Relaxed structures: Cmce BaB2Se6(001) on Pnma Sb2S3(100)

2 cells of BaB2Se6(001) on 2 of Sb2S3(100), with [010] along [010]; the film is strained by −0.2% and −0.6% in the plane and +0.5% along its normal. The learned potential PET-MAD placed the film on the substrate, for up to three pairs of terminations. DFT then relaxed up to 6 Å on each side of the interface, with the rest of the substrate held and the rest of the film rigid, and the same atoms of each slab alone.

The interface (16 B, 8 Ba, 48 S, 32 Sb and 48 Se atoms), relaxed in r2SCAN+rVV10:
152
Lattice="7.6777 0 0 0 11.2201 0 0 0 56" pbc="T T F"
S 0.951 2.081 6.72
S 4.79 2.081 6.72
Sb 2.872 0.428 7.409
Sb 6.71 0.428 7.409
S 2.871 4.945 7.46
S 6.71 4.945 7.46
S 0.956 9.772 8.536
S 4.794 9.772 8.536
Sb 0.952 3.829 8.647
Sb 4.791 3.829 8.647
Sb 2.875 7.598 9.397
Sb 6.714 7.598 9.397
S 2.875 1.307 9.68
S 6.713 1.307 9.68
S 0.954 6.249 10.431
S 4.793 6.249 10.431
Sb 0.949 10.801 10.772
Sb 4.788 10.801 10.772
S 2.873 9.023 11.448
S 6.712 9.023 11.448
S 0.96 3.47 12.45
S 4.799 3.47 12.45
Sb 2.879 5.224 13.102
Sb 6.718 5.224 13.102
S 2.879 0.681 13.374
S 6.718 0.681 13.374
S 0.96 6.979 14.223
S 4.799 6.979 14.223
Sb 0.96 1.948 14.467
Sb 4.799 1.948 14.467
Sb 2.879 9.272 15.123
Sb 6.718 9.272 15.123
S 2.879 4.241 15.368
S 6.718 4.241 15.368
S 0.96 10.539 16.217
S 4.799 10.539 16.217
Sb 0.96 5.997 16.488
Sb 4.799 5.997 16.488
S 2.879 7.751 17.141
S 6.718 7.751 17.141
S 0.96 2.14 18.172
S 4.799 2.14 18.172
Sb 2.879 0.387 18.824
Sb 6.718 0.387 18.824
S 2.879 4.929 19.096
S 6.718 4.929 19.096
S 0.96 9.851 19.944
S 4.799 9.851 19.944
Sb 0.96 3.662 20.189
Sb 4.799 3.662 20.189
Sb 2.879 7.558 20.845
Sb 6.718 7.558 20.845
S 2.879 1.369 21.09
S 6.718 1.369 21.09
S 0.96 6.291 21.938
S 4.799 6.291 21.938
Sb 0.96 10.834 22.21
Sb 4.799 10.834 22.21
S 2.879 9.08 22.862
S 6.718 9.08 22.862
S 0.961 3.398 23.883
S 4.813 3.401 23.871
Sb 2.893 5.183 24.514
Sb 6.73 5.199 24.516
S 2.885 0.649 24.873
S 6.73 0.641 24.864
S 0.971 6.921 25.609
S 4.8 6.909 25.607
Sb 0.971 1.96 25.933
Sb 4.806 1.964 25.919
Sb 2.891 9.403 26.626
Sb 6.729 9.418 26.579
S 2.884 4.171 26.761
S 6.727 4.201 26.772
S 0.957 10.539 27.799
S 4.828 10.556 27.784
Sb 0.96 6.032 27.884
Sb 4.82 5.999 27.88
S 2.889 7.695 28.528
S 6.706 7.703 28.518
Se 7.075 4.519 30.959
Se 3.259 10.076 31.03
Se 0.85 1.001 31.266
Se 4.658 2.344 31.27
Se 4.751 6.71 31.425
Se 0.94 7.852 31.416
B 2.364 0.146 32.338
B 6.188 3.211 32.291
B 6.247 5.745 32.402
B 2.417 8.825 32.425
Ba 6.209 10.04 32.588
Ba 2.345 4.522 32.68
Se 3.688 1.401 33.231
Se 7.534 1.995 33.192
Se 7.601 6.925 33.353
Se 3.759 7.63 33.378
Se 5.529 4.44 33.855
Se 1.679 10.124 33.88
Se 1.555 4.476 36.068
Se 5.394 10.086 36.068
Se 7.567 1.185 36.548
Se 3.739 2.118 36.542
Se 3.728 6.795 36.548
Se 7.578 7.728 36.542
B 6.146 0.126 37.531
B 2.307 3.184 37.508
Ba 6.145 4.46 37.521
B 2.308 5.736 37.531
B 6.146 8.794 37.508
Ba 2.306 10.07 37.521
Se 4.722 1.2 38.499
Se 0.892 2.114 38.487
Se 0.883 6.81 38.499
Se 4.731 7.724 38.487
Se 3.055 4.444 38.975
Se 6.894 10.054 38.975
Se 6.891 4.45 41.235
Se 3.052 10.06 41.235
Se 0.886 1.204 41.717
Se 4.733 2.115 41.727
Se 4.725 6.814 41.717
Se 0.894 7.725 41.727
B 2.309 0.129 42.685
B 6.148 3.189 42.704
Ba 2.303 4.457 42.69
B 6.148 5.739 42.685
B 2.309 8.799 42.704
Ba 6.142 10.067 42.69
Se 3.732 1.185 43.669
Se 7.584 2.132 43.673
Se 7.571 6.795 43.669
Se 3.745 7.742 43.673
Se 5.392 4.478 44.145
Se 1.553 10.088 44.145
Se 1.768 4.484 46.37
Se 5.607 10.094 46.37
Se 7.59 1.365 46.966
Se 3.747 1.996 46.965
Se 3.752 6.975 46.966
Se 7.586 7.606 46.965
Ba 6.218 4.485 47.543
Ba 2.379 10.095 47.543
B 6.262 0.143 47.893
B 2.421 3.218 47.895
B 2.423 5.754 47.893
B 6.26 8.828 47.895
Se 4.737 1.023 48.898
Se 0.894 2.337 48.901
Se 0.898 6.633 48.898
Se 4.733 7.947 48.901
Se 3.276 4.486 49.27
Se 7.115 10.096 49.27

The strained slab of Cmce BaB2Se6(001) alone (16 B, 8 Ba and 48 Se atoms), relaxed in r2SCAN+rVV10:
72
Lattice="7.6777 0 0 0 11.2201 0 0 0 32" pbc="T T F"
Se 7.124 4.466 6.862
Se 3.285 10.076 6.861
Se 0.906 1.021 7.217
Se 4.745 2.3 7.217
Se 4.745 6.631 7.217
Se 0.906 7.911 7.216
B 2.419 0.119 8.233
B 6.258 3.202 8.233
B 6.258 5.729 8.233
B 2.42 8.812 8.232
Ba 2.384 4.466 8.553
Ba 6.223 10.077 8.552
Se 3.759 1.336 9.155
Se 7.597 1.985 9.156
Se 7.598 6.946 9.155
Se 3.759 7.596 9.156
Se 5.569 4.465 9.75
Se 1.73 10.075 9.75
Se 1.573 4.465 11.96
Se 5.412 10.075 11.96
Se 7.585 1.175 12.441
Se 3.758 2.107 12.434
Se 3.746 6.785 12.441
Se 7.596 7.717 12.434
B 6.165 0.115 13.423
B 2.326 3.174 13.4
Ba 6.163 4.449 13.413
B 2.326 5.725 13.423
B 6.165 8.784 13.4
Ba 2.325 10.059 13.413
Se 4.741 1.189 14.392
Se 0.911 2.103 14.38
Se 0.902 6.799 14.392
Se 4.749 7.713 14.38
Se 3.073 4.433 14.867
Se 6.912 10.043 14.867
Se 6.91 4.439 17.127
Se 3.071 10.049 17.127
Se 0.904 1.194 17.609
Se 4.751 2.104 17.619
Se 4.743 6.804 17.609
Se 0.912 7.714 17.619
B 2.328 0.118 18.577
B 6.166 3.179 18.596
Ba 2.322 4.447 18.582
B 6.167 5.728 18.577
B 2.327 8.789 18.596
Ba 6.161 10.057 18.582
Se 3.751 1.174 19.561
Se 7.603 2.122 19.565
Se 7.59 6.784 19.561
Se 3.764 7.732 19.565
Se 5.411 4.468 20.037
Se 1.572 10.078 20.037
Se 1.787 4.474 22.263
Se 5.626 10.084 22.263
Se 7.609 1.355 22.858
Se 3.766 1.985 22.857
Se 3.77 6.965 22.858
Se 7.605 7.595 22.857
Ba 6.237 4.474 23.435
Ba 2.398 10.084 23.435
B 6.28 0.133 23.785
B 2.44 3.207 23.787
B 2.441 5.743 23.785
B 6.278 8.817 23.787
Se 4.755 1.013 24.79
Se 0.913 2.327 24.793
Se 0.916 6.623 24.79
Se 4.752 7.937 24.793
Se 3.295 4.475 25.162
Se 7.134 10.085 25.162
